Relaxed structures from a DFT study of these cases:
- Ru (P63/mmc)
- pseudomorphic Ru on Cu(110)

They can include metastable forms and reference structures, such as a clean host or a free molecule. Learned potentials proposed many of the starting structures, and made any amorphous part.

Whole layers (Cu11Ru, net moment 0.7 μB), relaxed in r2SCAN+rVV10 with the first 3 atoms held:
12
Lattice="2.5177 0 0 0 3.5606 0 0 0 34.6" pbc="T T F"
Cu 0 0 2
Cu 1.259 1.78 3.259
Cu 0 0 4.518
Cu 1.259 1.78 5.776
Cu 0 0 7.036
Cu 1.259 1.78 8.295
Cu 0 0 9.553
Cu 1.259 1.78 10.816
Cu 0 0 12.068
Cu 1.259 1.78 13.329
Cu 0 0 14.608
Ru 1.259 1.78 15.923

Whole layers (Cu11Ru), relaxed in PBEsol with the first 3 atoms held:
12
Lattice="2.52 0 0 0 3.5638 0 0 0 34.6311" pbc="T T F"
Cu 0 0 2.002
Cu 1.26 1.782 3.262
Cu 0 0 4.522
Cu 1.26 1.782 5.78
Cu 0 0 7.041
Cu 1.26 1.782 8.302
Cu 0 0 9.561
Cu 1.26 1.782 10.826
Cu 0 0 12.08
Cu 1.26 1.782 13.34
Cu 0 0 14.631
Ru 1.26 1.782 15.924

Whole layers (Cu11Ru), relaxed in rev-vdW-DF2 with the first 3 atoms held:
12
Lattice="2.5511 0 0 0 3.6078 0 0 0 35.0588" pbc="T T F"
Cu 0 0 2.026
Cu 1.276 1.804 3.302
Cu 0 0 4.578
Cu 1.276 1.804 5.853
Cu 0 0 7.13
Cu 1.276 1.804 8.407
Cu 0 0 9.682
Cu 1.276 1.804 10.963
Cu 0 0 12.232
Cu 1.276 1.804 13.507
Cu 0 0 14.82
Ru 1.276 1.804 16.115

Whole layers (Cu11Ru), relaxed in RPBE with the first 3 atoms held:
12
Lattice="2.5973 0 0 0 3.6731 0 0 0 35.6934" pbc="T T F"
Cu 0 0 2.063
Cu 1.299 1.837 3.362
Cu 0 0 4.661
Cu 1.299 1.837 5.959
Cu 0 0 7.257
Cu 1.298 1.837 8.559
Cu 2.597 0 9.855
Cu 1.298 1.837 11.162
Cu 2.597 0 12.451
Cu 1.298 1.837 13.754
Cu 2.597 0 15.098
Ru 1.298 1.837 16.38

Whole layers (Cu11Ru2), relaxed in PBEsol with the first 3 atoms held:
13
Lattice="2.52 0 0 0 3.5638 0 0 0 34.6311" pbc="T T F"
Cu 0 0 2.002
Cu 1.26 1.782 3.262
Cu 0 0 4.522
Cu 1.26 1.782 5.78
Cu 0 0 7.042
Cu 1.26 1.782 8.299
Cu 0 0 9.561
Cu 1.26 1.782 10.82
Cu 0 0 12.077
Cu 1.26 1.782 13.352
Cu 0.001 0 14.564
Ru 1.26 1.782 16.029
Ru 0.001 0 17.188

Whole layers (Cu11Ru2), relaxed in rev-vdW-DF2 with the first 3 atoms held:
13
Lattice="2.5511 0 0 0 3.6078 0 0 0 35.0588" pbc="T T F"
Cu 0 0 2.026
Cu 1.276 1.804 3.302
Cu 0 0 4.578
Cu 1.276 1.804 5.853
Cu 0 0 7.131
Cu 1.276 1.804 8.404
Cu 0 0 9.683
Cu 1.276 1.804 10.958
Cu 0.001 0 12.23
Cu 1.276 1.804 13.524
Cu 0.001 0 14.745
Ru 1.277 1.804 16.227
Ru 0.001 0 17.382

Whole layers (Cu11Ru2), relaxed in RPBE with the first 3 atoms held:
13
Lattice="2.5973 0 0 0 3.6731 0 0 0 35.6934" pbc="T T F"
Cu 0 0 2.063
Cu 1.299 1.837 3.362
Cu 0 0 4.661
Cu 1.299 1.837 5.958
Cu 0 0 7.26
Cu 1.299 1.837 8.555
Cu 0 0 9.858
Cu 1.299 1.837 11.156
Cu 0.001 0 12.452
Cu 1.299 1.837 13.768
Cu 0.001 0 15.012
Ru 1.3 1.837 16.512
Ru 0.001 0 17.648

Whole layers (Cu11Ru2), relaxed in r2SCAN+rVV10 with the first 3 atoms held:
13
Lattice="2.5177 0 0 0 3.5606 0 0 0 34.6" pbc="T T F"
Cu 0 0 2
Cu 1.259 1.78 3.259
Cu 0 0 4.518
Cu 1.259 1.78 5.776
Cu 0 0 7.036
Cu 1.259 1.78 8.292
Cu 0 0 9.553
Cu 1.259 1.78 10.811
Cu 2.517 0 12.066
Cu 1.258 1.78 13.34
Cu 0 0 14.547
Ru 1.259 1.78 16.02
Ru 0 0 17.189

Whole layers (Cu11Ru2), relaxed in r2SCAN+rVV10 with the first 3 atoms held:
13
Lattice="2.5177 0 0 0 3.5606 0 0 0 34.6" pbc="T T F"
Cu 0 0 2
Cu 1.259 1.78 3.259
Cu 0 0 4.518
Cu 1.259 1.78 5.774
Cu 0 0 7.035
Cu 1.259 1.78 8.29
Cu 0 0 9.551
Cu 1.259 1.78 10.806
Cu 0 0 12.063
Cu 1.259 1.78 13.331
Cu 0 0 14.558
Ru 1.259 1.78 16.065
Ru 1.259 0 17.497

Whole layers (Cu11Ru2, net moment 0.5 μB), relaxed in r2SCAN+rVV10 with the first 3 atoms held:
13
Lattice="2.5177 0 0 0 3.5606 0 0 0 34.6" pbc="T T F"
Cu 0 0 2
Cu 1.259 1.78 3.259
Cu 0 0 4.518
Cu 1.259 1.78 5.776
Cu 0 0 7.035
Cu 1.259 1.78 8.293
Cu 0 0 9.551
Cu 1.259 1.78 10.816
Cu 0 0 12.049
Cu 1.259 1.78 13.371
Cu 0 0 14.492
Ru 0 1.78 16.22
Ru 1.259 0 17.356

Whole layers (Cu11Ru2), relaxed in r2SCAN+rVV10 with the first 3 atoms held:
13
Lattice="2.5177 0 0 0 3.5606 0 0 0 34.6" pbc="T T F"
Cu 0 0 2
Cu 1.259 1.78 3.259
Cu 0 0 4.518
Cu 1.259 1.78 5.774
Cu 0 0 7.034
Cu 1.259 1.78 8.29
Cu 0 0 9.547
Cu 1.259 1.78 10.811
Cu 0 0 12.046
Cu 1.259 1.78 13.366
Cu 0 0 14.488
Ru 0 1.78 16.311
Ru 0 0 17.735

Whole layers (Cu11Ru3), relaxed in PBEsol with the first 3 atoms held:
14
Lattice="2.52 0 0 0 3.5638 0 0 0 34.6311" pbc="T T F"
Cu 0 0 2.002
Cu 1.26 1.782 3.262
Cu 0 0 4.522
Cu 1.26 1.782 5.777
Cu 0 0 7.037
Cu 1.26 1.782 8.292
Cu 0 0 9.555
Cu 1.26 1.782 10.811
Cu 0 0 12.069
Cu 1.26 1.782 13.341
Cu 0.001 0 14.571
Ru 1.261 1.782 16.017
Ru 0.001 0 17.329
Ru 1.261 1.782 18.631

Whole layers (Cu11Ru3), relaxed in rev-vdW-DF2 with the first 3 atoms held:
14
Lattice="2.5511 0 0 0 3.6078 0 0 0 35.0588" pbc="T T F"
Cu 0 0 2.026
Cu 1.276 1.804 3.302
Cu 0 0 4.578
Cu 1.276 1.804 5.849
Cu 0 0 7.125
Cu 1.275 1.804 8.395
Cu 0 0 9.673
Cu 1.275 1.804 10.944
Cu 2.551 0 12.218
Cu 1.275 1.804 13.504
Cu 2.551 0 14.75
Ru 1.275 1.804 16.207
Ru 2.551 0 17.523
Ru 1.275 1.804 18.825

Whole layers (Cu11Ru3), relaxed in RPBE with the first 3 atoms held:
14
Lattice="2.5973 0 0 0 3.6731 0 0 0 35.6934" pbc="T T F"
Cu 0 0 2.063
Cu 1.299 1.837 3.362
Cu 0 0 4.661
Cu 1.299 1.837 5.955
Cu 0 0 7.254
Cu 1.298 1.837 8.546
Cu 0 0 9.849
Cu 1.298 1.837 11.142
Cu 2.597 0 12.442
Cu 1.298 1.837 13.747
Cu 2.597 0 15.023
Ru 1.298 1.837 16.489
Ru 2.597 0 17.811
Ru 1.298 1.837 19.089

Whole layers (Cu11Ru3), relaxed in r2SCAN+rVV10 with the first 3 atoms held:
14
Lattice="2.5177 0 0 0 3.5606 0 0 0 34.6" pbc="T T F"
Cu 0 0 2
Cu 1.259 1.78 3.259
Cu 0 0 4.518
Cu 1.259 1.78 5.775
Cu 0 0 7.033
Cu 1.259 1.78 8.289
Cu 0 0 9.548
Cu 1.259 1.78 10.806
Cu 0 0 12.064
Cu 1.259 1.78 13.321
Cu 0 0 14.583
Ru 1.259 1.78 15.995
Ru 1.259 0 17.832
Ru 1.259 1.78 19.331

Whole layers (Cu11Ru3), relaxed in r2SCAN+rVV10 with the first 3 atoms held:
14
Lattice="2.5177 0 0 0 3.5606 0 0 0 34.6" pbc="T T F"
Cu 0 0 2
Cu 1.259 1.78 3.259
Cu 0 0 4.518
Cu 1.258 1.78 5.774
Cu 2.516 0 7.033
Cu 1.256 1.78 8.287
Cu 2.514 0 9.548
Cu 1.255 1.78 10.803
Cu 2.513 0 12.06
Cu 1.254 1.78 13.33
Cu 2.512 0 14.557
Ru 1.253 1.78 16.014
Ru 2.512 0 17.333
Ru 1.253 1.78 18.645

Whole layers (Cu11Ru3, net moment 1.5 μB), relaxed in r2SCAN+rVV10 with the first 3 atoms held:
14
Lattice="2.5177 0 0 0 3.5606 0 0 0 34.6" pbc="T T F"
Cu 0 0 2
Cu 1.259 1.78 3.259
Cu 0 0 4.518
Cu 1.259 1.78 5.775
Cu 0 0 7.032
Cu 1.259 1.78 8.291
Cu 0 0 9.545
Cu 1.259 1.78 10.813
Cu 0 0 12.042
Cu 1.259 1.78 13.369
Cu 0 0 14.484
Ru 0 1.78 16.196
Ru 1.259 0 17.493
Ru 1.259 1.78 19.16

Whole layers (Cu11Ru3, net moment 1.6 μB), relaxed in r2SCAN+rVV10 with the first 3 atoms held:
14
Lattice="2.5177 0 0 0 3.5606 0 0 0 34.6" pbc="T T F"
Cu 0 0 2
Cu 1.259 1.78 3.259
Cu 0 0 4.518
Cu 1.259 1.78 5.775
Cu 0 0 7.033
Cu 1.259 1.78 8.291
Cu 0 0 9.547
Cu 1.259 1.78 10.814
Cu 0 0 12.047
Cu 1.259 1.78 13.368
Cu 0 0 14.487
Ru 0 1.78 16.195
Ru 0 0 17.934
Ru 1.259 1.78 19.14

Whole layers (Cu11Ru3, net moment 1.3 μB), relaxed in r2SCAN+rVV10 with the first 3 atoms held:
14
Lattice="2.5177 0 0 0 3.5606 0 0 0 34.6" pbc="T T F"
Cu 0 0 2
Cu 1.259 1.78 3.259
Cu 0 0 4.518
Cu 1.259 1.78 5.775
Cu 2.517 0 7.032
Cu 1.258 1.78 8.292
Cu 2.517 0 9.546
Cu 1.258 1.78 10.811
Cu 2.517 0 12.055
Cu 1.258 1.78 13.333
Cu 2.516 0 14.55
Ru 1.257 1.78 15.994
Ru 2.517 0 17.327
Ru 2.517 1.78 18.983

Whole layers (Cu11Ru), relaxed in r2SCAN+rVV10 with the first 3 atoms held:
12
Lattice="2.5177 0 0 0 3.5606 0 0 0 34.6" pbc="T T F"
Cu 0 0 2
Cu 1.259 1.78 3.259
Cu 0 0 4.518
Cu 1.259 1.78 5.776
Cu 0 0 7.047
Cu 1.259 1.78 8.297
Cu 0 0 9.573
Cu 1.259 1.78 10.82
Cu 0 0 12.095
Cu 1.259 1.78 13.346
Ru 0 0 14.776
Cu 1.259 1.78 16.051

Whole layers (Cu11Ru), relaxed in PBEsol with the first 3 atoms held:
12
Lattice="2.52 0 0 0 3.5638 0 0 0 34.6311" pbc="T T F"
Cu 0 0 2.002
Cu 1.26 1.782 3.262
Cu 0 0 4.522
Cu 1.26 1.782 5.779
Cu 0 0 7.051
Cu 1.26 1.782 8.303
Cu 0 0 9.579
Cu 1.26 1.782 10.826
Cu 0 0 12.103
Cu 1.26 1.782 13.356
Ru 0 0 14.774
Cu 1.26 1.782 16.038

Whole layers (Cu11Ru), relaxed in rev-vdW-DF2 with the first 3 atoms held:
12
Lattice="2.5511 0 0 0 3.6078 0 0 0 35.0588" pbc="T T F"
Cu 0 0 2.026
Cu 1.276 1.804 3.302
Cu 0 0 4.578
Cu 1.276 1.804 5.851
Cu 0 0 7.139
Cu 1.276 1.804 8.406
Cu 0 0 9.698
Cu 1.276 1.804 10.962
Cu 0 0 12.254
Cu 1.276 1.804 13.522
Ru 0 0 14.948
Cu 1.276 1.804 16.233

Whole layers (Cu11Ru), relaxed in RPBE with the first 3 atoms held:
12
Lattice="2.5973 0 0 0 3.6731 0 0 0 35.6934" pbc="T T F"
Cu 0 0 2.063
Cu 1.299 1.837 3.362
Cu 0 0 4.661
Cu 1.299 1.837 5.957
Cu 0 0 7.268
Cu 1.299 1.837 8.557
Cu 0 0 9.873
Cu 1.299 1.837 11.159
Cu 0 0 12.474
Cu 1.299 1.837 13.766
Ru 0 0 15.198
Cu 1.299 1.837 16.479
